Relaxed structures: R-3m Sr2NBr(10-14) on Pna21 CdP2(100)

4 cells of Sr2NBr(10-14) on 5 of CdP2(100), with [04-4-1] along [012]; the film is strained by +5.0% and −1.1% in the plane and −0.6% along its normal. The learned potential PET-MAD placed the film on the substrate, for up to three pairs of terminations. DFT then relaxed up to 6 Å on each side of the interface, with the rest of the substrate held and the rest of the film rigid, and the same atoms of each slab alone.

The interface (28 Br, 40 Cd, 28 N, 80 P and 56 Sr atoms), relaxed in r2SCAN+rVV10:
232
Lattice="-10.3401 5.4024 0 -5.1701 -10.8047 0 0 0 51.2" pbc="T T F"
P -5.818 -8.306 6.797
P -10.988 -2.904 6.797
P -5.818 -2.904 6.797
P -10.988 2.499 6.797
P -5.818 2.499 6.797
Cd -12.715 -4.758 7.082
Cd -7.545 -4.758 7.082
Cd -2.375 -4.758 7.082
Cd -7.545 0.645 7.082
Cd -2.375 0.645 7.082
P -12.099 -6.962 8.089
P -6.929 -6.962 8.089
P -12.099 -1.56 8.089
P -6.929 -1.56 8.089
P -1.759 -1.56 8.089
P -4.46 -9.308 8.241
P -9.63 -3.906 8.241
P -4.46 -3.906 8.241
P -9.63 1.497 8.241
P -4.46 1.497 8.241
P -8.552 -7.787 9.348
P -13.722 -2.385 9.348
P -8.552 -2.385 9.348
P -3.382 -2.385 9.348
P -8.552 3.017 9.348
Cd -10.326 -5.959 9.688
Cd -5.156 -5.959 9.688
Cd -10.326 -0.557 9.688
Cd -5.156 -0.557 9.688
Cd -10.326 4.845 9.688
Cd -7.752 -8.645 11.581
Cd -12.922 -3.242 11.581
Cd -7.752 -3.242 11.581
Cd -2.582 -3.242 11.581
Cd -7.752 2.16 11.581
P -11.135 -5.085 11.916
P -5.965 -5.085 11.916
P -11.135 0.318 11.916
P -5.965 0.318 11.916
P -0.795 0.318 11.916
P -12.153 -6.628 13.04
P -6.983 -6.628 13.04
P -12.153 -1.226 13.04
P -6.983 -1.226 13.04
P -1.813 -1.226 13.04
P -14.738 -4.176 13.164
P -9.568 -4.176 13.164
P -4.398 -4.176 13.164
P -9.568 1.226 13.164
P -4.398 1.226 13.164
P -13.72 -5.72 14.288
P -8.55 -5.72 14.288
P -3.38 -5.72 14.288
P -8.55 -0.317 14.288
P -3.38 -0.317 14.288
Cd -10.337 -7.562 14.623
Cd -5.167 -7.562 14.623
Cd -10.337 -2.16 14.623
Cd -5.167 -2.16 14.623
Cd -10.337 3.242 14.623
Cd -12.922 -4.861 16.541
Cd -7.752 -4.861 16.541
Cd -2.582 -4.861 16.541
Cd -7.752 0.541 16.541
Cd -2.582 0.541 16.541
P -5.965 -8.421 16.876
P -11.135 -3.019 16.876
P -5.965 -3.019 16.876
P -11.135 2.384 16.876
P -5.965 2.384 16.876
P -12.153 -6.877 18
P -6.983 -6.877 18
P -12.153 -1.475 18
P -6.983 -1.475 18
P -1.813 -1.475 18
P -14.738 -3.927 18.124
P -9.568 -3.927 18.124
P -4.398 -3.927 18.124
P -9.568 1.475 18.124
P -4.398 1.475 18.124
P -8.55 -7.786 19.248
P -13.72 -2.384 19.248
P -8.55 -2.384 19.248
P -3.38 -2.384 19.248
P -8.55 3.019 19.248
Cd -10.337 -5.943 19.582
Cd -5.167 -5.944 19.582
Cd -10.337 -0.541 19.582
Cd -5.167 -0.541 19.582
Cd -10.337 4.861 19.582
Cd -12.89 -3.275 21.416
Cd -7.674 2.001 21.435
Cd -2.618 -3.183 21.519
Cd -7.989 -8.668 21.612
Cd -7.72 -3.098 21.567
P -0.955 0.285 21.742
P -11.18 -5.102 21.768
P -6.071 -5.101 21.837
P -11.156 0.389 21.788
P -5.873 0.214 21.945
P -12.245 -6.651 22.847
P -14.793 -4.239 22.842
P -12.193 -1.202 22.843
P -7.195 -6.56 23.017
P -9.625 -4.173 23.014
P -4.444 -4.21 23.041
P -1.819 -1.235 23.028
P -9.589 1.32 23.07
P -6.859 -1.271 23.192
P -4.505 1.262 23.347
Cd -5.096 -7.583 24
P -13.698 -5.572 24.106
Cd -10.132 -1.97 24.092
P -3.332 -5.675 24.185
P -8.434 -0.103 24.249
P -3.224 -0.19 24.349
P -8.518 -5.394 24.37
Cd -10.32 3.393 24.722
Cd -4.399 -2.457 24.935
Cd -10.964 -6.566 24.985
Sr -11.824 0.907 26.515
Sr -7.817 1.978 26.638
Sr -5.241 -5.627 26.737
Br -6.053 -8.929 26.924
N -10.287 3.02 26.946
Sr -8.66 -7.275 26.951
N -3.927 -3.315 27.023
Br -12.654 -2.36 26.955
N -11.334 -6.502 27.107
Sr -13.823 -5.353 27.187
Sr -2.391 -1.098 27.227
Br -5.16 0.472 27.18
Sr -9.922 -4.101 27.312
Br -9.169 -0.99 27.338
N -7.509 -5.077 27.462
Sr -6.444 -2.534 27.451
Sr -10.257 3.203 29.519
Sr -11.486 -6.31 29.624
Sr -3.781 -3.424 29.576
Br -4.858 -6.59 29.843
N -13.959 -5.345 29.817
Sr -7.594 -4.895 29.818
Br -11.505 0.194 29.822
Br -8.761 -8.007 29.947
N -10.132 -3.994 29.918
N -2.335 -1.189 29.858
Br -7.592 1.488 29.863
N -6.238 -2.51 29.956
Sr -6.065 -9.726 30.137
Sr -12.551 -2.998 30.108
Sr -8.744 -1.617 30.245
Sr -4.841 -0.229 30.187
Sr -13.993 -5.249 32.482
Sr -10.116 -3.899 32.482
Sr -6.238 -2.548 32.482
Sr -2.361 -1.197 32.482
N -6.119 -9.685 32.757
Br -11.29 -6.984 32.758
Br -7.412 -5.633 32.758
Br -3.535 -4.282 32.758
N -12.582 -2.932 32.757
N -8.704 -1.582 32.757
N -4.827 -0.231 32.757
Br -9.997 2.471 32.758
Sr -8.583 -8.718 33.03
Sr -4.705 -7.368 33.03
Sr -11.168 -0.615 33.03
Sr -7.29 0.736 33.03
Sr -6.133 -9.631 35.351
Sr -12.595 -2.878 35.351
Sr -8.718 -1.528 35.351
Sr -4.84 -0.177 35.351
N -8.599 -8.665 35.625
N -4.721 -7.314 35.625
Br -13.77 -5.963 35.626
Br -9.892 -4.613 35.626
Br -6.014 -3.262 35.626
Br -2.137 -1.912 35.626
N -11.184 -0.561 35.625
N -7.306 0.789 35.625
Sr -11.062 -7.698 35.898
Sr -7.185 -6.348 35.898
Sr -3.307 -4.997 35.898
Sr -9.77 1.756 35.898
Sr -8.612 -8.611 38.219
Sr -4.735 -7.261 38.219
Sr -11.197 -0.508 38.219
Sr -7.32 0.843 38.219
Br -5.909 -10.346 38.494
N -11.078 -7.645 38.493
N -7.201 -6.294 38.493
N -3.323 -4.944 38.493
Br -12.372 -3.593 38.494
Br -8.494 -2.242 38.494
Br -4.617 -0.892 38.494
N -9.786 1.809 38.493
Sr -9.664 -5.328 38.766
Sr -5.787 -3.977 38.766
Sr -1.909 -2.626 38.766
Sr -8.372 4.126 38.766
Sr -11.093 -7.586 41.117
Sr -7.216 -6.236 41.117
Sr -3.338 -4.885 41.117
Sr -9.801 1.868 41.117
Br -4.52 -7.952 41.364
N -9.675 -5.293 41.353
N -5.797 -3.942 41.353
N -1.92 -2.592 41.353
Br -10.982 -1.199 41.364
Br -7.105 0.152 41.364
Br -3.227 1.502 41.364
N -8.382 4.161 41.353
Sr -12.149 -4.306 41.557
Sr -8.271 -2.955 41.557
Sr -4.394 -1.605 41.557
Sr -0.516 -0.254 41.557
Sr -9.715 -5.163 43.936
Sr -5.838 -3.813 43.936
Sr -1.96 -2.462 43.936
Sr -8.423 4.291 43.936
N -12.194 -4.119 44.002
N -8.317 -2.769 44.002
N -4.439 -1.418 44.002
N -0.561 -0.068 44.002
Sr -4.268 -8.765 44.405
Br -7.005 -6.895 44.416
Br -3.128 -5.544 44.416
Sr -10.731 -2.012 44.405
Sr -6.853 -0.661 44.405
Sr -2.976 0.689 44.405
Br -9.59 1.209 44.416
Br -5.713 2.559 44.416

The strained slab of R-3m Sr2NBr(10-14) alone (28 Br, 28 N and 56 Sr atoms), relaxed in r2SCAN+rVV10:
112
Lattice="-10.3401 5.4024 0 -5.1701 -10.8047 0 0 0 30.72" pbc="T T F"
Br -6.337 -9.063 6.563
Sr -9.058 -7.191 6.609
Sr -5.182 -5.84 6.61
Br -12.8 -2.309 6.563
Br -8.922 -0.959 6.563
Br -5.044 0.392 6.563
Sr -11.642 0.913 6.61
Sr -7.766 2.264 6.609
N -11.485 -6.429 7.007
N -7.607 -5.08 7.007
N -3.729 -3.726 7.008
N -10.192 3.024 7.007
Sr -13.951 -5.389 7.063
Sr -10.074 -4.038 7.063
Sr -6.195 -2.687 7.064
Sr -2.319 -1.338 7.062
Sr -11.519 -6.248 9.441
Sr -7.642 -4.898 9.441
Sr -3.763 -3.547 9.442
Sr -10.226 3.206 9.441
Br -8.817 -8.009 9.615
Br -4.939 -6.659 9.615
N -14 -5.258 9.629
N -10.122 -3.908 9.629
N -6.244 -2.556 9.629
N -2.367 -1.207 9.629
Br -11.401 0.094 9.615
Br -7.524 1.445 9.615
Sr -6.123 -9.725 9.873
Sr -12.585 -2.972 9.873
Sr -8.707 -1.621 9.873
Sr -4.83 -0.27 9.873
Sr -14.009 -5.235 12.216
Sr -10.131 -3.884 12.216
Sr -6.253 -2.534 12.216
Sr -2.376 -1.183 12.216
N -6.135 -9.671 12.491
Br -11.305 -6.969 12.492
Br -7.428 -5.619 12.492
Br -3.55 -4.268 12.492
N -12.597 -2.918 12.491
N -8.72 -1.567 12.491
N -4.842 -0.217 12.491
Br -10.013 2.485 12.492
Sr -8.598 -8.704 12.764
Sr -4.721 -7.354 12.764
Sr -11.183 -0.601 12.764
Sr -7.306 0.75 12.764
Sr -6.148 -9.617 15.085
Sr -12.611 -2.864 15.085
Sr -8.733 -1.514 15.085
Sr -4.856 -0.163 15.085
N -8.614 -8.651 15.359
N -4.737 -7.3 15.359
Br -13.785 -5.949 15.36
Br -9.907 -4.599 15.36
Br -6.03 -3.248 15.36
Br -2.152 -1.897 15.36
N -11.199 -0.547 15.359
N -7.322 0.803 15.359
Sr -11.078 -7.684 15.632
Sr -7.2 -6.334 15.632
Sr -3.322 -4.983 15.632
Sr -9.785 1.77 15.632
Sr -8.628 -8.597 17.953
Sr -4.75 -7.246 17.953
Sr -11.213 -0.493 17.953
Sr -7.335 0.857 17.953
Br -5.924 -10.331 18.228
N -11.094 -7.631 18.227
N -7.216 -6.28 18.227
N -3.339 -4.93 18.227
Br -12.387 -3.579 18.228
Br -8.509 -2.228 18.228
Br -4.632 -0.877 18.228
N -9.801 1.823 18.227
Sr -9.68 -5.313 18.5
Sr -5.802 -3.963 18.5
Sr -1.925 -2.612 18.5
Sr -8.387 4.141 18.5
Sr -11.109 -7.572 20.851
Sr -7.231 -6.221 20.851
Sr -3.354 -4.871 20.851
Sr -9.816 1.882 20.851
Br -4.535 -7.938 21.098
N -9.69 -5.279 21.087
N -5.812 -3.928 21.087
N -1.935 -2.578 21.087
Br -10.998 -1.185 21.098
Br -7.12 0.166 21.098
Br -3.243 1.516 21.098
N -8.398 4.175 21.087
Sr -12.164 -4.292 21.291
Sr -8.286 -2.941 21.291
Sr -4.409 -1.59 21.291
Sr -0.531 -0.24 21.291
Sr -9.731 -5.149 23.67
N -12.209 -4.105 23.736
Sr -5.853 -3.798 23.67
N -8.332 -2.755 23.736
Sr -1.976 -2.448 23.67
N -4.454 -1.404 23.736
N -0.577 -0.053 23.736
Sr -8.438 4.305 23.67
Sr -4.284 -8.751 24.139
Sr -10.746 -1.998 24.139
Sr -6.869 -0.647 24.139
Sr -2.991 0.703 24.139
Br -7.02 -6.881 24.15
Br -3.143 -5.53 24.15
Br -9.605 1.223 24.15
Br -5.728 2.574 24.15
